Relaxed point defects in SiC (P63mc)

Each is one defect in a periodic cell, named by the atoms that it adds and removes. Nearby atoms may have rearranged, and its site needn't be the most stable one. Unless it was free, the lattice is the bulk crystal's, which may come from another functional.

Zn in place of one Si atom (C92Si91Zn, charge -2), relaxed in r2SCAN:
184
Lattice="1.5388 7.996 10.0762 10.7718 7.996 0 -9.233 10.6613 0" pbc="T T T"
Si -1.551 2.668 0.026
Si 1.549 2.67 0.028
Si -3.082 5.326 0.004
Si -0.001 5.318 0.009
Si 3.081 5.328 0.005
Si 6.157 5.332 0.005
Si -4.62 7.998 0.004
Si -1.54 7.989 0.005
Si 1.539 7.991 0.005
Si 4.619 7.998 0.004
Si 7.702 7.997 0.009
Si -6.165 10.668 0.009
Si -3.081 10.662 0.004
Si -0.001 10.658 0.002
Si 3.075 10.661 0.003
Si 6.155 10.664 0.003
Si -4.618 13.331 0.006
Si -1.539 13.325 0.003
Si 1.542 13.327 0.001
Si 4.619 13.324 0.004
Si 0.004 15.987 0.004
Si 3.076 15.99 0.005
Si 1.538 18.641 0.026
C 1.658 2.734 1.844
C 9.112 10.729 1.842
C 1.537 18.517 1.843
C -0.001 5.328 1.892
C 3.09 5.354 1.892
C -4.62 8.003 1.892
C -1.541 7.995 1.893
C 1.537 7.996 1.893
C 4.62 8.001 1.892
C 7.696 7.995 1.892
C -6.16 10.663 1.893
C -3.079 10.656 1.892
C -0.003 10.656 1.891
C 3.068 10.658 1.891
C 6.13 10.659 1.89
C -4.591 13.324 1.892
C -1.535 13.315 1.892
C 1.539 13.319 1.89
C 4.618 13.319 1.891
C 7.681 13.349 1.891
C -3.075 15.992 1.892
C -0.013 15.966 1.891
C 3.091 15.969 1.892
Si -1.552 4.42 2.508
Si 1.552 4.422 2.509
Si -3.085 7.111 2.522
Si -0.001 7.096 2.523
Si 3.083 7.112 2.522
Si 6.165 7.111 2.52
Si -4.629 9.779 2.521
Si -1.542 9.77 2.524
Si 1.535 9.77 2.523
Si 4.611 9.776 2.521
Si 7.705 9.791 2.507
Zn 10.769 9.771 2.524
Si -3.073 12.435 2.521
Si 0.002 12.434 2.52
Si 3.077 12.435 2.519
Si 6.157 12.434 2.516
Si -6.168 12.459 2.509
Si -4.615 15.102 2.517
Si -1.539 15.094 2.518
Si 1.539 15.101 2.515
Si 4.617 15.097 2.519
Si 0.023 17.764 2.507
Si 3.052 17.767 2.507
C 1.542 4.439 4.415
C -0.002 7.104 4.418
C 3.08 7.109 4.418
C -4.622 9.773 4.417
C -1.542 9.77 4.418
C 1.537 9.772 4.418
C 4.615 9.773 4.417
C 7.694 9.773 4.413
C -6.157 12.44 4.415
C -3.077 12.436 4.417
C 0.001 12.436 4.415
C 3.078 12.438 4.414
C 6.155 12.437 4.414
C 9.229 12.434 4.414
C -4.615 15.103 4.415
C -1.539 15.1 4.415
C 1.538 15.101 4.413
C 4.616 15.101 4.416
C 7.69 15.104 4.419
C -3.075 17.769 4.416
C 0.002 17.765 4.414
C 3.073 17.765 4.414
C 1.538 20.431 4.562
Si -0.001 5.316 5.031
Si -1.54 7.992 5.042
Si 1.537 7.992 5.041
Si 4.62 7.995 5.041
Si 9.254 10.646 5.045
Si -3.084 10.659 5.038
Si -0.002 10.66 5.043
Si 3.078 10.66 5.042
Si 6.164 10.657 5.037
Si -4.624 13.323 5.035
Si -1.54 13.326 5.039
Si 1.539 13.328 5.041
Si 4.619 13.326 5.038
Si 7.699 13.32 5.038
Si -6.159 15.986 5.036
Si -3.077 15.992 5.038
Si 0.001 15.997 5.037
Si 3.074 15.998 5.037
Si 6.152 15.993 5.04
Si -1.529 18.661 5.033
Si 1.537 18.68 5.046
Si 4.603 18.662 5.032
Si 3.055 21.309 5.046
C 1.538 7.99 6.928
C -3.083 10.659 6.924
C -0.003 10.658 6.927
C 3.078 10.661 6.927
C 6.155 10.661 6.926
C -4.613 13.327 6.928
C -1.539 13.328 6.924
C 1.538 13.323 6.928
C 4.615 13.33 6.924
C 7.691 13.327 6.93
C 10.769 13.32 6.924
C -6.149 15.99 6.925
C -3.075 15.993 6.928
C 0 15.988 6.93
C 3.077 15.988 6.93
C 6.152 15.993 6.93
C 9.231 15.988 6.93
C -4.616 18.658 6.93
C -1.537 18.658 6.929
C 4.613 18.657 6.928
C -0.014 21.328 6.949
C 3.093 21.329 6.949
C 1.539 18.639 6.951
Si 0.001 8.88 7.569
Si 3.075 8.883 7.569
Si 1.538 11.546 7.569
Si 7.693 11.549 7.568
Si -1.545 11.551 7.556
Si 4.621 11.552 7.557
Si -3.078 14.216 7.559
Si 0 14.213 7.562
Si 3.076 14.214 7.563
Si 6.155 14.215 7.561
Si 9.235 14.209 7.561
Si -7.695 16.868 7.555
Si -4.616 16.881 7.561
Si -1.536 16.882 7.56
Si 1.538 16.877 7.569
Si 4.612 16.883 7.559
Si 7.694 16.88 7.561
Si -3.075 19.546 7.56
Si 0.004 19.546 7.562
Si 3.072 19.547 7.562
Si 6.15 19.546 7.557
Si 1.539 22.203 7.561
Si 4.619 22.211 7.567
C -1.553 11.555 9.432
C 4.628 11.557 9.434
C 3.078 24.859 9.433
C 3.075 8.884 9.454
C 1.537 11.546 9.454
C -3.079 14.219 9.453
C -0.002 14.211 9.455
C 3.077 14.213 9.456
C 6.158 14.219 9.454
C 9.235 14.212 9.455
C -4.617 16.883 9.455
C -1.538 16.879 9.456
C 1.538 16.873 9.464
C 4.616 16.88 9.455
C 7.695 16.881 9.454
C 10.772 16.878 9.454
C -3.078 19.546 9.455
C -0.002 19.542 9.46
C 3.077 19.544 9.459
C 6.151 19.544 9.452
C -1.539 22.213 9.461
C 1.539 22.205 9.457
C 4.624 22.209 9.46

Fe in place of one Si atom (C48FeSi47, charge -2, atomic moments summing to 3.4 μB), relaxed in r2SCAN:
96
Lattice="0 0 10.0762 9.233 5.3307 0 0 10.6613 0" pbc="T T T"
Si 1.554 2.67 0.016
Si 4.622 2.672 0.004
Si 0 5.317 0.007
Si 3.086 5.327 0.004
Si 6.166 5.335 0.007
Si 1.535 7.986 0.004
Si 4.614 8.002 0.008
Si 7.686 7.999 0.034
Si 0.001 10.644 0.019
Si 3.069 10.665 0.006
Si 6.148 10.661 0.007
Si 7.702 13.32 0.003
C 1.657 2.721 1.838
C 0.008 10.539 1.839
C 0 5.322 1.89
C 3.093 5.342 1.889
C 6.163 5.334 1.89
C 1.547 7.969 1.888
C 4.59 8.002 1.892
C 7.582 8.057 1.859
C 3.072 10.662 1.889
C 6.137 10.681 1.891
C 4.644 13.332 1.888
C 7.692 13.307 1.887
Fe 0.015 1.786 2.532
Si 3.076 1.793 2.506
Si 1.549 4.418 2.502
Si 4.625 4.445 2.511
Si 0 7.096 2.51
Si 3.075 7.104 2.514
Si 6.158 7.126 2.508
Si 1.516 9.765 2.506
Si 4.605 9.778 2.513
Si 7.677 9.758 2.507
Si 6.158 12.44 2.513
Si 7.722 15.106 2.503
C 3.071 1.781 4.411
C 1.538 4.441 4.407
C 4.617 4.443 4.412
C 3.074 7.107 4.411
C 6.15 7.113 4.416
C 1.532 9.772 4.412
C 4.61 9.776 4.412
C 7.685 9.776 4.413
C 6.152 12.44 4.411
C 9.231 12.434 4.41
C 7.694 15.101 4.409
C 9.217 7.113 4.555
Si 1.511 2.658 5.042
Si 4.61 2.664 5.029
Si 3.073 5.328 5.028
Si 6.163 5.336 5.028
Si 9.225 5.357 5.039
Si 1.536 8 5.029
Si 4.615 7.996 5.03
Si 3.066 10.667 5.028
Si 6.153 10.662 5.031
Si 9.23 10.652 5.028
Si 7.694 13.33 5.027
Si 7.705 7.99 5.052
C 1.553 2.673 6.945
C 3.083 5.333 6.918
C 6.159 5.333 6.922
C 1.541 7.987 6.918
C 4.611 7.998 6.921
C 0 10.642 6.942
C 3.075 10.662 6.922
C 6.149 10.665 6.922
C 9.232 10.657 6.922
C 4.623 13.329 6.918
C 7.693 13.32 6.917
C 7.676 8.005 6.951
Si 1.534 0.889 7.564
Si 0 3.547 7.567
Si 3.088 3.557 7.557
Si 1.541 6.213 7.554
Si 4.621 6.222 7.555
Si 7.701 6.222 7.567
Si 0.002 8.873 7.556
Si 3.073 8.885 7.555
Si 6.147 8.89 7.565
Si 7.693 11.545 7.555
Si 4.613 11.554 7.555
Si 6.162 14.216 7.553
C 3.1 3.563 9.433
C 1.543 6.208 9.448
C 4.623 6.224 9.45
C 0.005 8.858 9.431
C 3.072 8.885 9.449
C 6.14 8.894 9.443
C 7.694 11.541 9.449
C 4.613 11.555 9.45
C 6.167 14.217 9.448
C 1.539 0.888 9.451
C 0.002 3.548 9.455
C 7.699 6.221 9.457

Fe in place of one Si atom (C48FeSi47), relaxed in r2SCAN:
96
Lattice="0 0 10.0762 9.233 5.3307 0 0 10.6613 0" pbc="T T T"
Si 0 5.331 -0.001
Si 3.076 5.33 0
Si 6.156 5.33 0
Si 1.539 7.997 0
Si 4.618 7.995 0.001
Si 3.078 10.66 0
Si 6.156 10.66 0
Si 4.615 13.325 0
Si 7.694 13.327 0
C 1.544 2.668 1.884
C 4.613 2.664 1.888
C -0.001 5.336 1.887
C 3.075 5.329 1.888
C 6.149 5.328 1.889
C 1.538 7.996 1.887
C 4.615 7.995 1.888
C 7.681 8.003 1.882
C -0.001 10.647 1.883
C 3.082 10.658 1.887
C 6.155 10.661 1.887
C 7.692 13.325 1.888
Si 1.529 4.447 2.525
Si 4.61 4.439 2.519
Si 7.684 4.444 2.524
Si 3.077 7.108 2.521
Si 6.153 7.099 2.525
Fe 9.229 7.105 2.51
Si 1.548 9.774 2.525
Si 4.619 9.769 2.519
Si 7.7 9.779 2.525
Si 3.078 12.427 2.525
Si 6.154 12.437 2.521
Si 9.23 12.442 2.519
C 1.539 4.446 4.414
C 4.613 4.441 4.413
C 7.689 4.438 4.415
C 3.078 7.107 4.414
C 6.15 7.105 4.415
C 9.232 7.106 4.427
C 1.542 9.769 4.415
C 4.618 9.772 4.414
C 7.693 9.778 4.415
C 3.081 12.435 4.415
C 6.154 12.438 4.414
C 9.232 12.44 4.413
Si 1.542 2.666 5.027
Si 4.616 2.665 5.039
Si 0.001 5.334 5.04
Si 3.078 5.332 5.039
Si 6.152 5.329 5.04
Si 1.54 7.994 5.038
Si 4.616 7.995 5.039
Si 7.691 7.998 5.027
Si 0 10.656 5.028
Si 3.08 10.659 5.04
Si 6.156 10.663 5.038
Si 7.693 13.325 5.038
C 1.539 2.665 6.922
C 4.617 2.665 6.926
C 0 5.333 6.925
C 3.079 5.332 6.926
C 6.156 5.33 6.925
C 1.539 7.995 6.926
C 4.617 7.996 6.926
C 7.696 7.996 6.922
C 0.001 10.66 6.923
C 3.078 10.659 6.925
C 6.154 10.662 6.926
C 7.692 13.326 6.926
Si 0.002 3.555 7.55
Si 3.078 3.555 7.554
Si 6.155 3.554 7.558
Si 1.54 6.219 7.558
Si 4.619 6.219 7.558
Si 7.695 6.219 7.551
Si 0.001 8.883 7.553
Si 3.079 8.883 7.558
Si 6.158 8.884 7.553
Si 1.541 11.549 7.551
Si 4.616 11.55 7.557
Si 7.695 11.55 7.557
C 0.001 3.556 9.445
C 7.695 6.219 9.445
C 0 8.883 9.45
C 6.156 8.884 9.449
C 1.542 11.549 9.446
C 3.079 3.554 9.45
C 6.155 3.554 9.453
C 1.539 6.22 9.453
C 4.618 6.219 9.453
C 3.079 8.884 9.452
C 4.617 11.549 9.452
C 7.695 11.55 9.453
Si 0.001 0.006 10.067
Si 1.532 2.662 10.067
Si 7.7 7.993 10.066

Fe in place of one Si atom (C48FeSi47, charge +2, atomic moments summing to 1.9 μB), loosely relaxed in r2SCAN:
96
Lattice="0 0 10.0762 9.233 5.3307 0 0 10.6613 0" pbc="T T T"
C 1.525 2.656 1.888
C 4.601 2.66 1.886
C 0 5.343 1.884
C 3.067 5.32 1.886
C 6.144 5.324 1.886
C 1.537 8.007 1.884
C 4.622 7.994 1.884
C 7.691 8.002 1.886
C 0.004 10.66 1.886
C 3.089 10.655 1.883
C 6.162 10.655 1.883
C 7.696 13.333 1.885
Si 4.604 4.435 2.529
Si 7.655 4.438 2.541
Si 1.519 4.478 2.543
Si -0.001 7.122 2.526
Si 3.079 7.108 2.53
Si 6.131 7.076 2.54
Fe 9.224 7.104 2.511
Si 1.582 9.767 2.542
Si 4.629 9.764 2.526
Si 7.711 9.812 2.541
Si 3.1 12.402 2.543
Si 6.157 12.439 2.53
C -0.001 1.777 4.388
C 4.615 4.441 4.417
C 1.538 4.451 4.419
C 0.001 7.109 4.416
C 3.078 7.106 4.417
C 6.146 7.104 4.417
C 1.548 9.766 4.418
C 4.618 9.772 4.415
C 7.692 9.784 4.418
C 3.085 12.433 4.419
C 6.155 12.439 4.417
C 7.687 15.097 4.417
Si 1.579 2.688 5.029
Si 3.085 5.335 5.048
Si 1.54 7.987 5.047
Si 4.609 8 5.047
Si 7.653 8.021 5.027
Si 0.002 10.614 5.027
Si 6.148 10.667 5.047
Si 4.624 13.33 5.048
Si 7.694 13.318 5.047
Si 0 5.34 5.051
Si 6.149 5.326 5.05
Si 3.086 10.656 5.051
C 0.001 0.009 6.911
C 1.531 2.661 6.912
C 0 5.335 6.929
C 3.076 5.33 6.931
C 6.152 5.328 6.929
C 1.541 7.996 6.93
C 4.617 7.994 6.93
C 7.702 7.992 6.911
C 3.082 10.659 6.929
C 6.157 10.662 6.93
C 4.616 13.325 6.931
C 7.693 13.327 6.93
Si 0 3.561 7.54
Si 3.08 3.554 7.549
Si 7.689 6.215 7.539
Si 0.001 8.882 7.546
Si 6.154 8.886 7.546
Si 1.546 11.545 7.54
Si 6.155 3.552 7.56
Si 1.54 6.221 7.56
Si 4.615 6.218 7.56
Si 3.08 8.883 7.559
Si 4.619 11.549 7.56
Si 7.695 11.552 7.559
C 0 3.56 9.44
C 7.69 6.216 9.44
C 1.545 11.546 9.44
C 3.071 3.549 9.459
C 6.151 3.553 9.454
C 1.538 6.223 9.453
C 4.614 6.215 9.454
C 0 8.89 9.455
C 3.083 8.884 9.453
C 6.16 8.881 9.455
C 4.62 11.546 9.453
C 7.698 11.553 9.453
Si 0 0.015 10.028
Si 1.521 2.655 10.028
Si 7.707 7.989 10.028
Si 0 5.341 10.068
Si 3.07 5.332 10.072
Si 6.146 5.325 10.069
Si 1.545 8 10.069
Si 4.616 7.989 10.07
Si 3.087 10.656 10.067
Si 6.161 10.664 10.069
Si 4.615 13.319 10.072
Si 7.688 13.329 10.071

Fe in place of one Si atom (C48FeSi47, charge -4, atomic moments summing to 2.5 μB), loosely relaxed in r2SCAN:
96
Lattice="0 0 10.0762 9.233 5.3307 0 0 10.6613 0" pbc="T T T"
Si 1.552 2.673 0.032
Si 4.625 2.675 0.004
Si 0.003 5.317 0.007
Si 3.09 5.333 0.005
Si 6.175 5.342 0.008
Si 1.537 7.992 0.003
Si 4.62 8.007 0.006
Si 7.687 8 0.036
Si 0 10.654 0.035
Si 3.067 10.671 0.006
Si 6.151 10.661 0.004
Si 7.707 13.323 0.005
C 1.657 2.734 1.844
C 7.585 8.051 1.843
C 9.226 15.868 1.843
C 6.162 5.334 1.89
C 3.097 5.351 1.889
C 1.545 7.967 1.887
C 4.591 8.004 1.889
C 3.068 10.664 1.888
C 6.133 10.68 1.887
C 9.23 10.651 1.889
C 4.644 13.333 1.888
C 7.688 13.301 1.889
Fe 0.019 1.785 2.546
Si 3.061 1.797 2.505
Si 1.548 4.417 2.505
Si 4.624 4.446 2.513
Si 3.075 7.109 2.514
Si 6.173 7.131 2.503
Si 7.677 9.739 2.506
Si 1.502 9.774 2.506
Si 4.601 9.776 2.513
Si 6.155 12.435 2.514
Si 9.228 12.424 2.513
Si 7.723 15.106 2.503
C 3.075 1.778 4.41
C 1.538 4.439 4.41
C 4.615 4.441 4.411
C 3.072 7.107 4.411
C 6.152 7.109 4.409
C 1.529 9.768 4.408
C 4.607 9.772 4.411
C 7.685 9.766 4.408
C 6.152 12.434 4.411
C 9.227 12.43 4.411
C 7.693 15.099 4.41
C 9.231 7.106 4.566
Si -0.001 0.032 5.044
Si 1.509 2.648 5.047
Si 4.61 2.661 5.032
Si 3.072 5.326 5.032
Si 6.164 5.336 5.032
Si 1.533 8 5.03
Si 4.619 7.992 5.032
Si 7.722 7.978 5.044
Si 9.228 10.644 5.032
Si 3.061 10.665 5.031
Si 6.157 10.654 5.031
Si 7.692 13.33 5.032
C 1.554 2.674 6.95
C 3.078 5.333 6.92
C 6.155 5.33 6.924
C 1.536 7.988 6.918
C 4.607 7.996 6.921
C 7.673 8.003 6.949
C 3.07 10.663 6.924
C 6.147 10.662 6.918
C 9.231 10.653 6.924
C 4.62 13.326 6.92
C 7.69 13.318 6.921
C 9.229 15.97 6.949
Si 1.539 6.214 7.549
Si 4.62 6.222 7.549
Si 3.072 8.886 7.547
Si 7.693 11.543 7.547
Si 4.613 11.551 7.549
Si 6.16 14.216 7.55
Si 1.53 0.892 7.563
Si 3.088 3.559 7.556
Si 7.7 6.222 7.565
Si -0.001 8.875 7.555
Si 6.147 8.888 7.555
Si 9.232 8.874 7.563
C 3.107 3.57 9.434
C 1.547 6.213 9.448
C 4.631 6.229 9.449
C 0.008 8.862 9.431
C 3.075 8.891 9.446
C 6.139 8.902 9.431
C 7.699 11.544 9.446
C 4.616 11.56 9.448
C 6.172 14.222 9.449
C 1.54 0.894 9.454
C 0.005 3.552 9.454
C 7.705 6.225 9.453

Fe in place of one Si atom (C48FeSi47, charge -3, atomic moments summing to 2.8 μB), loosely relaxed in r2SCAN:
96
Lattice="0 0 10.0762 9.233 5.3307 0 0 10.6613 0" pbc="T T T"
Si 1.546 2.669 0.032
Si 4.618 2.673 0.007
Si 3.085 5.329 0.007
Si 6.167 5.338 0.007
Si 1.531 7.988 0.006
Si 4.612 8.004 0.007
Si 7.682 7.998 0.03
Si 9.231 10.644 0.008
Si 3.062 10.668 0.008
Si 6.144 10.658 0.006
Si 7.699 13.318 0.007
Si 9.229 15.98 0.03
C 1.65 2.73 1.846
C 7.585 8.052 1.842
C 9.227 15.87 1.842
C 6.16 5.333 1.889
C 3.095 5.35 1.89
C 1.544 7.969 1.889
C 4.591 8.003 1.889
C 3.069 10.664 1.89
C 6.135 10.679 1.889
C 9.231 10.652 1.89
C 4.642 13.331 1.89
C 7.687 13.301 1.889
Si 3.061 1.798 2.504
Si 1.549 4.417 2.504
Si 4.623 4.446 2.51
Si 3.075 7.109 2.512
Si 6.172 7.13 2.502
Si 7.68 9.741 2.503
Si 1.504 9.776 2.504
Si 4.603 9.777 2.51
Si 6.154 12.436 2.512
Si 9.23 12.425 2.51
Si 7.722 15.106 2.503
Fe 0.01 1.781 2.556
C 3.081 1.782 4.411
C 1.545 4.442 4.411
C 4.622 4.445 4.411
C 0.001 7.103 4.411
C 3.079 7.109 4.411
C 6.156 7.114 4.409
C 1.535 9.77 4.41
C 4.613 9.776 4.411
C 7.69 9.77 4.41
C 6.158 12.438 4.411
C 7.7 15.101 4.409
C 0.003 1.778 4.572
Si 0.002 0.036 5.041
Si 1.515 2.651 5.045
Si 4.615 2.665 5.028
Si 0.001 5.316 5.027
Si 3.077 5.329 5.028
Si 6.172 5.34 5.027
Si 1.539 8.001 5.026
Si 4.623 7.995 5.027
Si 7.727 7.978 5.04
Si 3.066 10.67 5.027
Si 6.16 10.659 5.026
Si 7.696 13.332 5.027
C 4.622 2.668 6.919
C -0.001 5.325 6.921
C 3.083 5.333 6.919
C 6.158 5.332 6.921
C 1.539 7.988 6.917
C 4.609 7.998 6.919
C 7.675 8.007 6.947
C 0.001 10.638 6.947
C 3.073 10.663 6.921
C 6.148 10.665 6.917
C 7.692 13.319 6.919
C 1.557 2.675 6.95
Si 1.532 0.891 7.565
Si -0.001 3.545 7.565
Si 3.087 3.558 7.562
Si 1.54 6.213 7.553
Si 4.622 6.222 7.553
Si 7.702 6.223 7.561
Si 0.002 8.873 7.561
Si 3.072 8.887 7.553
Si 6.147 8.89 7.561
Si 7.694 11.543 7.553
Si 4.612 11.553 7.553
Si 6.161 14.217 7.553
C 3.098 3.566 9.438
C 1.541 6.209 9.448
C 4.622 6.226 9.448
C 7.696 6.22 9.45
C 0 8.857 9.434
C 3.067 8.887 9.448
C 6.132 8.897 9.434
C 7.691 11.539 9.448
C 4.609 11.557 9.448
C 6.164 14.216 9.449
C 1.535 0.889 9.454
C 9.232 8.88 9.454

Fe in place of one Si atom (C48FeSi47, charge -1, atomic moments summing to 4.2 μB), relaxed in r2SCAN:
96
Lattice="0 0 10.0762 9.233 5.3307 0 0 10.6613 0" pbc="T T T"
Si 1.55 2.671 0.007
Si 4.62 2.669 0.001
Si 0.001 5.323 0.003
Si 3.084 5.331 0.002
Si 6.161 5.333 0.004
Si 1.536 7.99 0.001
Si 4.612 8.001 0.002
Si 7.684 8.002 0.007
Si 0 10.648 0.007
Si 3.072 10.665 0.004
Si 6.149 10.662 0.002
Si 7.696 13.319 0.002
C 1.632 2.718 1.852
C -0.001 5.325 1.889
C 3.089 5.343 1.888
C 6.159 5.332 1.89
C 1.543 7.977 1.887
C 4.597 8.001 1.888
C 7.598 8.051 1.852
C 0 10.551 1.852
C 3.072 10.663 1.889
C 6.141 10.674 1.888
C 4.634 13.33 1.887
C 7.689 13.308 1.888
Si 3.079 1.788 2.511
Si 1.549 4.437 2.511
Si 4.62 4.444 2.514
Si 3.076 7.107 2.516
Si 6.151 7.119 2.512
Fe 9.231 7.106 2.521
Si 1.529 9.762 2.512
Si 4.608 9.776 2.514
Si 7.681 9.77 2.512
Si 6.154 12.437 2.516
Si 9.231 12.43 2.514
Si 7.702 15.094 2.512
C 3.078 1.779 4.412
C 1.541 4.443 4.412
C 4.618 4.443 4.412
C 3.077 7.108 4.411
C 6.153 7.11 4.412
C 1.536 9.77 4.412
C 4.613 9.773 4.412
C 7.69 9.771 4.412
C 6.154 12.436 4.411
C 9.232 12.435 4.412
C 7.694 15.099 4.412
C 9.231 7.107 4.524
Si 1.533 2.663 5.045
Si 4.616 2.665 5.032
Si 0 5.325 5.033
Si 3.078 5.331 5.033
Si 6.16 5.333 5.034
Si 9.232 5.337 5.045
Si 1.538 7.996 5.032
Si 4.617 7.996 5.034
Si 7.699 7.992 5.048
Si 3.073 10.663 5.032
Si 6.156 10.66 5.033
Si 7.694 13.325 5.033
C 1.55 2.671 6.94
C 4.62 2.667 6.92
C 0.001 5.328 6.924
C 3.082 5.334 6.921
C 6.157 5.331 6.924
C 1.539 7.991 6.92
C 4.612 7.998 6.922
C 7.684 8.002 6.942
C 0 10.648 6.94
C 3.075 10.663 6.923
C 6.151 10.663 6.922
C 7.693 13.321 6.922
Si 1.536 0.89 7.563
Si 0.002 3.551 7.563
Si 3.086 3.559 7.557
Si 1.541 6.216 7.555
Si 4.62 6.222 7.555
Si 7.698 6.22 7.563
Si 0 8.875 7.557
Si 3.074 8.886 7.555
Si 6.149 8.889 7.558
Si 7.694 11.545 7.555
Si 4.614 11.552 7.555
Si 6.159 14.215 7.555
C 3.094 3.563 9.439
C 1.542 6.214 9.449
C 0.001 8.867 9.439
C 3.073 8.887 9.449
C 6.142 8.893 9.441
C 7.694 11.543 9.45
C 4.613 11.554 9.449
C 1.538 0.89 9.454
C 0.002 3.551 9.455
C 4.623 6.224 9.45
C 7.698 6.22 9.455
C 6.162 14.216 9.45

Fe in place of one Si atom (C48FeSi47, charge +1, atomic moments summing to 1 μB), loosely relaxed in r2SCAN:
96
Lattice="0 0 10.0762 9.233 5.3307 0 0 10.6613 0" pbc="T T T"
Si 4.615 7.991 0
C 1.536 2.643 1.877
C 4.611 2.661 1.885
C 0.002 5.34 1.884
C 3.068 5.315 1.885
C 6.148 5.325 1.887
C 1.54 8 1.883
C 4.614 7.994 1.888
C 7.68 8.005 1.904
C 0.018 10.663 1.875
C 3.085 10.656 1.886
C 6.157 10.662 1.887
C 7.701 13.337 1.885
Si 4.609 4.435 2.523
Si 1.519 4.451 2.53
Si 7.677 4.451 2.53
Si 0.001 7.117 2.521
Si 3.074 7.101 2.525
Si 6.134 7.084 2.535
Fe 9.222 7.108 2.508
Si 1.568 9.767 2.537
Si 4.623 9.768 2.524
Si 7.705 9.804 2.533
Si 3.095 12.414 2.538
Si 6.16 12.443 2.525
C 4.615 4.441 4.414
C 1.538 4.451 4.411
C 0 7.108 4.413
C 3.077 7.106 4.416
C 6.145 7.105 4.418
C 9.224 7.111 4.403
C 1.541 9.77 4.419
C 4.614 9.773 4.416
C 7.69 9.783 4.416
C 3.079 12.436 4.419
C 6.154 12.439 4.416
C 7.686 15.097 4.412
Si 1.554 2.682 5.025
Si 4.618 2.667 5.043
Si 0 5.336 5.044
Si 3.081 5.332 5.041
Si 6.15 5.327 5.046
Si 1.539 7.992 5.042
Si 4.61 7.999 5.045
Si 7.667 8.012 5.033
Si 3.08 10.659 5.048
Si 6.149 10.665 5.044
Si 7.694 13.322 5.041
Si 9.226 15.969 5.025
C 0 0.004 6.915
C 1.535 2.663 6.915
C 0 5.332 6.926
C 3.079 5.331 6.926
C 6.154 5.329 6.928
C 1.541 7.993 6.927
C 4.616 7.995 6.931
C 7.698 7.994 6.92
C 3.08 10.66 6.929
C 6.155 10.661 6.93
C 4.619 13.325 6.928
C 7.694 13.325 6.926
Si 0.002 3.557 7.546
Si 3.08 3.553 7.548
Si 7.693 6.217 7.548
Si 0.002 8.882 7.547
Si 1.541 11.548 7.544
Si 1.54 6.218 7.558
Si 4.617 6.218 7.56
Si 3.078 8.884 7.56
Si 6.155 8.885 7.556
Si 4.618 11.55 7.56
Si 7.696 11.55 7.559
Si 6.157 14.214 7.559
C 7.691 6.22 9.446
C 0.003 8.885 9.449
C 9.232 8.888 9.444
C 1.544 11.548 9.442
C 3.079 3.551 9.451
C 6.155 3.553 9.453
C 1.54 6.22 9.452
C 4.616 6.216 9.455
C 3.082 8.885 9.453
C 6.162 8.88 9.463
C 4.62 11.546 9.453
C 7.698 11.552 9.453
Si 0 0.009 10.039
Si 1.529 2.66 10.041
Si 0.001 5.336 10.071
Si 3.074 5.329 10.072
Si 6.15 5.327 10.072
Si 1.544 7.997 10.071
Si 7.708 7.989 10.058
Si 3.083 10.658 10.072
Si 6.161 10.664 10.075
Si 4.617 13.321 10.073
Si 7.693 13.329 10.072
